Relaxed surfaces of HgIn2Se4 (P-42m)

Miller indices refer to the conventional cell with roughly a = 5.8 Å, c = 5.9 Å. A slab's termination, or an adsorbate's site, needn't be the most stable one. Unless it was free, the lattice is the bulk crystal's, which may come from another functional.

A (001) slab (6 Hg, 12 In and 24 Se atoms), relaxed in r2SCAN+rVV10:
42
Lattice="5.7951 0 0 0 11.5902 0 0 0 32.2223" pbc="T T F"
Hg 0 0 8.283
Se 4.046 1.719 8.522
Se 1.488 4.313 8.46
Se 4.307 7.277 8.46
Se 1.749 9.871 8.522
In 2.898 5.795 10.016
In 0.008 3.124 10.115
In 5.787 8.467 10.115
In 2.898 0 10.232
Se 1.497 1.595 11.686
Se 4.125 4.206 11.748
Se 1.67 7.384 11.748
Se 4.298 9.995 11.686
Hg 0 5.795 13.044
Hg 0 0 13.242
Se 4.152 1.617 14.516
Se 1.576 4.195 14.518
Se 4.219 7.396 14.518
Se 1.643 9.974 14.516
In 2.898 0 16.138
In 5.776 2.898 16.111
In 2.898 5.795 16.084
In 0.019 8.693 16.111
Se 1.576 1.601 17.705
Se 4.152 4.178 17.707
Se 1.643 7.412 17.707
Se 4.219 9.99 17.705
Hg 0 5.795 18.98
Hg 0 0 19.179
Se 4.125 1.589 20.475
Se 1.497 4.2 20.537
Se 4.298 7.39 20.537
Se 1.67 10.001 20.475
In 2.898 5.795 21.99
In 0.008 2.672 22.107
In 5.787 8.919 22.107
In 2.898 0 22.207
Se 4.046 4.076 23.701
Se 1.749 7.514 23.701
Se 1.488 1.482 23.762
Se 4.307 10.108 23.762
Hg 0 5.795 23.939

A (001) slab (6 Hg, 12 In and 24 Se atoms), relaxed in r2SCAN+rVV10 with the first 20 atoms held:
42
Lattice="5.7951 0 0 0 11.5902 0 0 0 30.8363" pbc="T T F"
Se 1.607 1.607 11.745
Se 4.188 4.188 11.745
Se 1.607 7.402 11.745
Se 4.188 9.983 11.745
Hg 0 0 13.131
Hg 0 5.795 13.131
Se 4.188 1.607 14.517
Se 1.607 4.188 14.517
Se 4.188 7.402 14.517
Se 1.607 9.983 14.517
In 2.898 0 16.111
In 0 2.898 16.111
In 2.898 5.795 16.111
In 0 8.693 16.111
Se 1.607 1.607 17.705
Se 4.188 4.188 17.705
Se 1.607 7.402 17.705
Se 4.188 9.983 17.705
Hg 0 0 19.092
Hg 0 5.795 19.092
Hg 1.365 7.071 6.354
Hg 5.794 0 8.265
Se 4.07 1.731 8.541
Se 1.518 4.296 8.476
Se 4.259 7.29 8.475
Se 1.723 9.858 8.537
In 2.89 5.792 10.063
In 5.714 8.492 10.148
In 0.077 3.088 10.151
In 2.892 11.588 10.21
Se 4.216 1.64 20.401
Se 1.596 4.154 20.378
Se 4.187 7.372 20.579
Se 1.601 10.025 20.601
In 0.014 2.908 21.996
In 2.688 5.845 22.052
In 3.111 11.547 22.073
In 5.788 8.69 22.27
Se 2.05 2.06 23.626
Se 3.774 3.769 23.616
Se 1.095 6.866 23.726
Se 4.655 10.468 23.753

A (112) slab (5 Hg, 10 In and 20 Se atoms), relaxed in r2SCAN+rVV10 with the first 12 atoms held:
35
Lattice="8.1955 0 0 0 10.134 0 0 0 26.4757" pbc="T T F"
In 2.049 3.602 11.991
In 6.147 3.602 11.991
Se 2.273 6.197 12.075
Se 5.923 6.197 12.075
Se 0 9.665 12.98
Hg 0 7.012 13.196
Se 4.098 9.304 13.243
In 2.049 0.288 14.401
In 6.147 0.288 14.401
Se 1.825 2.883 14.485
Se 6.37 2.883 14.485
Se 4.098 6.352 15.39
Se 0.363 1.752 6.791
Hg 0.156 4.028 7.645
Se 0 6.487 8.06
Se 4.084 5.924 8.229
In 0.051 0.584 9.039
Se 5.943 9.492 9.043
In 2.15 6.906 9.541
In 6.032 6.91 9.548
Se 1.973 9.418 10.094
Se 4.107 2.914 10.517
Se 8.181 2.887 10.541
Hg 4.397 0.354 10.918
Se 0.081 5.919 15.684
Hg 4.18 3.608 15.873
In 6.252 7.324 16.303
In 2.086 7.167 16.906
Se 2.429 9.751 16.875
Se 6.202 9.754 16.941
Hg 0.489 1.005 17.72
Se 3.857 2.749 18.246
Se 7.696 3.015 18.739
In 1.789 4.089 18.726
Se 1.9 6.547 19.341
